Relaxed crystal structures

Mn2GeO4 (Imma), relaxed in r2SCAN+U:
{"group": "Imma", "cell": {"a": 6.037, "b": 12.107, "c": 8.774}, "sites": [["Mn", "4a", 0, 0, 0], ["Mn", "4e", 0, 0.25, 0.0316], ["Mn", "8g", 0.25, 0.6285, 0.25], ["Ge", "8h", 0, 0.1192, 0.3836], ["O", "4e", 0, 0.25, 0.2801], ["O", "4e", 0, 0.25, 0.786], ["O", "8h", 0, 0.0084, 0.2537], ["O", "16j", 0.2415, 0.1233, 0.4959]]}

BaMnO2 (P3121), relaxed in r2SCANh:
{"group": "P3_121", "cell": {"a": 5.871, "c": 6.904}, "sites": [["Mn", "3a", 0.3906, 0, "1/3"], ["Ba", "3b", 0.3455, 0, "5/6"], ["O", "6c", 0.4426, 0.3173, 0.2037]]}

MnTa2O6 (P42/mnm), relaxed in r2SCANh:
{"group": "P4_2/mnm", "cell": {"a": 4.765, "c": 9.291}, "sites": [["Mn", "2a", 0, 0, 0], ["Ta", "4e", 0, 0, 0.3324], ["O", "4f", 0.3148, 0.3148, 0], ["O", "8j", 0.2932, 0.2932, 0.3186]]}

MnSb2O6 (P-31m), relaxed in r2SCANh:
{"group": "P-31m", "cell": {"a": 5.198, "c": 4.639}, "sites": [["Mn", "1a", 0, 0, 0], ["Sb", "2d", "1/3", "2/3", 0.5], ["O", "6k", 0.3573, 0, 0.2704]]}

Mg2MnO4 (P4122), relaxed in r2SCANh:
{"group": "P4_122", "cell": {"a": 5.881, "c": 8.197}, "sites": [["Mg", "4a", 0, 0.2535, 0], ["Mn", "4b", 0.5, 0.2508, 0], ["Mg", "4c", 0.2495, 0.2495, 0.375], ["O", "8d", 0.9655, 0.7308, 0.2491], ["O", "8d", 0.517, 0.2665, 0.2312]]}

MnGa2O4 (P4122), relaxed in r2SCAN+U:
{"group": "P4_122", "cell": {"a": 5.972, "c": 8.359}, "sites": [["Mn", "4a", 0, 0.2384, 0], ["Ga", "4b", 0.5, 0.2439, 0], ["Ga", "4c", 0.2608, 0.2608, 0.375], ["O", "8d", 0.9936, 0.7313, 0.2409], ["O", "8d", 0.5129, 0.2664, 0.2374]]}

MnGa2O4 (R-3), relaxed in r2SCAN+U:
{"group": "R-3", "cell": {"a": 14.391, "c": 9.671}, "sites": [["Mn", "18f", 0.2136, 0.188, 0.247], ["Ga", "18f", 0.0253, 0.2181, 0.0834], ["Ga", "18f", 0.0174, 0.2104, 0.4161], ["O", "18f", 0.0778, 0.203, 0.2508], ["O", "18f", 0.3384, 0.3414, 0.2517], ["O", "18f", 0.2125, 0.1191, 0.4313], ["O", "18f", 0.2175, 0.1141, 0.067]]}
